Relaxed crystal structures

Zr7B2N6 (P-3m1), relaxed in r2SCAN:
{"group": "P-3m1", "cell": {"a": 3.223, "c": 19.539}, "sites": [["Zr", "1a", 0, 0, 0], ["Zr", "2d", "1/3", "2/3", 0.136], ["Zr", "2d", "2/3", "1/3", 0.2722], ["Zr", "2c", 0, 0, 0.4112], ["N", "2d", "2/3", "1/3", 0.0675], ["N", "2c", 0, 0, 0.2055], ["N", "2d", "1/3", "2/3", 0.338], ["B", "2d", "1/3", "2/3", 0.5013]]}

Ti9B2N8 (R-3m), relaxed in r2SCAN:
{"group": "R-3m", "cell": {"a": 2.992, "c": 68.594}, "sites": [["Ti", "3a", 0, 0, 0], ["Ti", "6c", 0, 0, 0.369], ["Ti", "6c", 0, 0, 0.2621], ["Ti", "6c", 0, 0, 0.1069], ["Ti", "6c", 0, 0, 0.4762], ["N", "6c", 0, 0, 0.3155], ["N", "6c", 0, 0, 0.0534], ["N", "6c", 0, 0, 0.4226], ["N", "6c", 0, 0, 0.2089], ["B", "6c", 0, 0, 0.1661]]}

ZnB4N4 (P-3m1), relaxed in r2SCAN:
{"group": "P-3m1", "cell": {"a": 2.503, "c": 33.949}, "sites": [["Zn", "2d", "1/3", "2/3", 0.0384], ["N", "2d", "1/3", "2/3", 0.1448], ["B", "2d", "2/3", "1/3", 0.1448], ["B", "2d", "1/3", "2/3", 0.2464], ["N", "2d", "2/3", "1/3", 0.2464], ["N", "2d", "1/3", "2/3", 0.3479], ["B", "2d", "2/3", "1/3", 0.3479], ["B", "2d", "1/3", "2/3", 0.4493], ["N", "2d", "2/3", "1/3", 0.4493]]}

HgB4N4 (P-6m2), relaxed in r2SCAN:
{"group": "P-6m2", "cell": {"a": 5.01, "c": 14.337}, "sites": [["Hg", "1a", 0, 0, 0], ["Hg", "1c", "1/3", "2/3", 0], ["Hg", "1e", "2/3", "1/3", 0], ["N", "2i", "2/3", "1/3", 0.2593], ["N", "6n", 0.1667, 0.8333, 0.2595], ["B", "2h", "1/3", "2/3", 0.2594], ["B", "6n", 0.8334, 0.1666, 0.2593], ["B", "1f", "2/3", "1/3", 0.5], ["B", "3k", 0.1667, 0.8333, 0.5], ["N", "1d", "1/3", "2/3", 0.5], ["N", "3k", 0.8333, 0.1667, 0.5]]}

CdB4N4 (P-6m2), relaxed in r2SCAN:
{"group": "P-6m2", "cell": {"a": 5.002, "c": 14.515}, "sites": [["Cd", "1a", 0, 0, 0], ["Cd", "1c", "1/3", "2/3", 0], ["Cd", "1e", "2/3", "1/3", 0], ["N", "2i", "2/3", "1/3", 0.262], ["N", "6n", 0.1667, 0.8333, 0.2625], ["B", "2h", "1/3", "2/3", 0.2624], ["B", "6n", 0.8334, 0.1666, 0.2622], ["B", "1f", "2/3", "1/3", 0.5], ["B", "3k", 0.1667, 0.8333, 0.5], ["N", "1d", "1/3", "2/3", 0.5], ["N", "3k", 0.8333, 0.1667, 0.5]]}

Cd2B9N9 (P2/m), relaxed in r2SCAN:
{"group": "P2/m", "cell": {"a": 4.334, "b": 7.496, "c": 27.608, "beta": 91.58}, "sites": [["Cd", "2m", 0.2596, 0, 0.0501], ["Cd", "2n", 0.2596, 0.5, 0.0499], ["Cd", "4o", 0.7597, 0.2498, 0.0505], ["N", "2m", 0.2786, 0, 0.1875], ["N", "4o", 0.2786, 0.3334, 0.1881], ["N", "2n", 0.7786, 0.5, 0.1882], ["N", "4o", 0.7786, 0.1667, 0.1877], ["B", "2m", 0.6119, 0, 0.1876], ["B", "4o", 0.6118, 0.3334, 0.188], ["B", "2n", 0.1117, 0.5, 0.1881], ["B", "4o", 0.1118, 0.1667, 0.1877], ["B", "2m", 0.3005, 0, 0.3129], ["B", "4o", 0.3005, 0.3333, 0.3129], ["B", "2n", 0.8005, 0.5, 0.3129], ["B", "4o", 0.8005, 0.1667, 0.3129], ["N", "2m", 0.6337, 0, 0.3129], ["N", "4o", 0.6337, 0.3333, 0.3129], ["N", "2n", 0.1337, 0.5, 0.3129], ["N", "4o", 0.1337, 0.1667, 0.3129], ["N", "2m", 0.3227, 0, 0.4376], ["N", "4o", 0.3227, 0.3333, 0.4376], ["N", "2n", 0.8227, 0.5, 0.4376], ["N", "4o", 0.8227, 0.1667, 0.4376], ["B", "2m", 0.656, 0, 0.4376], ["B", "4o", 0.656, 0.3333, 0.4376], ["B", "2n", 0.156, 0.5, 0.4376], ["B", "4o", 0.156, 0.1667, 0.4376]]}

Cd2B9N9 (P-6), relaxed in r2SCAN:
{"group": "P-6", "cell": {"a": 5.004, "c": 40.671}, "sites": [["Cd", "1c", "1/3", "2/3", 0], ["Cd", "1e", "2/3", "1/3", 0], ["Cd", "6l", 0.3314, -0.0001, 0.0665], ["N", "2i", "2/3", "1/3", 0.1612], ["N", "6l", 0.1667, 0.8334, 0.1611], ["B", "2h", "1/3", "2/3", 0.161], ["B", "6l", 0.8333, 0.1666, 0.1611], ["B", "2i", "2/3", "1/3", 0.2459], ["B", "6l", 0.1667, 0.8333, 0.2459], ["N", "2h", "1/3", "2/3", 0.2459], ["N", "6l", 0.8333, 0.1667, 0.2459], ["N", "2i", "2/3", "1/3", 0.3306], ["N", "6l", 0.1667, 0.8333, 0.3306], ["B", "2h", "1/3", "2/3", 0.3306], ["B", "6l", 0.8333, 0.1667, 0.3306], ["B", "2i", "2/3", "1/3", 0.4153], ["B", "6l", 0.1667, 0.8333, 0.4153], ["N", "2h", "1/3", "2/3", 0.4153], ["N", "6l", 0.8333, 0.1667, 0.4153], ["N", "1f", "2/3", "1/3", 0.5], ["N", "3k", 0.1667, 0.8333, 0.5], ["B", "1d", "1/3", "2/3", 0.5], ["B", "3k", 0.8333, 0.1667, 0.5]]}

Cd2B9N9 (P-1), relaxed in r2SCAN:
{"group": "P-1", "cell": {"a": 5.004, "b": 6.606, "c": 27.713, "alpha": 91.68, "beta": 90.5, "gamma": 100.67}, "sites": [["Cd", "2i", 0.1301, 0.0682, 0.0524], ["Cd", "2i", 0.6282, 0.3212, 0.0525], ["Cd", "2i", 0.1294, 0.5689, 0.052], ["Cd", "2i", 0.6287, 0.8205, 0.052], ["N", "2i", 0.2534, 0.0696, 0.189], ["N", "2i", 0.7534, 0.0697, 0.1891], ["N", "2i", 0.5868, 0.403, 0.1889], ["N", "2i", 0.0868, 0.403, 0.189], ["N", "2i", 0.9202, 0.7363, 0.1891], ["N", "2i", 0.4202, 0.7363, 0.1891], ["B", "2i", 0.531, 0.1807, 0.189], ["B", "2i", 0.0309, 0.1808, 0.189], ["B", "2i", 0.8644, 0.5141, 0.189], ["B", "2i", 0.3643, 0.514, 0.189], ["B", "2i", 0.1976, 0.8473, 0.189], ["B", "2i", 0.6977, 0.8474, 0.1891], ["B", "2i", 0.2621, 0.086, 0.3136], ["B", "2i", 0.7621, 0.086, 0.3135], ["B", "2i", 0.5954, 0.4194, 0.3136], ["B", "2i", 0.0954, 0.4194, 0.3135], ["B", "2i", 0.9287, 0.7527, 0.3135], ["B", "2i", 0.4287, 0.7527, 0.3135], ["N", "2i", 0.5396, 0.1971, 0.3136], ["N", "2i", 0.0396, 0.1971, 0.3136], ["N", "2i", 0.8729, 0.5304, 0.3135], ["N", "2i", 0.3729, 0.5304, 0.3135], ["N", "2i", 0.2063, 0.8638, 0.3135], ["N", "2i", 0.7063, 0.8638, 0.3135], ["N", "2i", 0.2738, 0.1031, 0.4379], ["N", "2i", 0.7738, 0.1031, 0.4379], ["N", "2i", 0.6071, 0.4364, 0.4379], ["N", "2i", 0.1071, 0.4364, 0.4379], ["N", "2i", 0.9405, 0.7697, 0.4378], ["N", "2i", 0.4405, 0.7697, 0.4378], ["B", "2i", 0.5513, 0.2141, 0.4379], ["B", "2i", 0.0513, 0.2141, 0.4379], ["B", "2i", 0.8846, 0.5474, 0.4378], ["B", "2i", 0.3846, 0.5474, 0.4378], ["B", "2i", 0.218, 0.8808, 0.4378], ["B", "2i", 0.718, 0.8808, 0.4378]]}
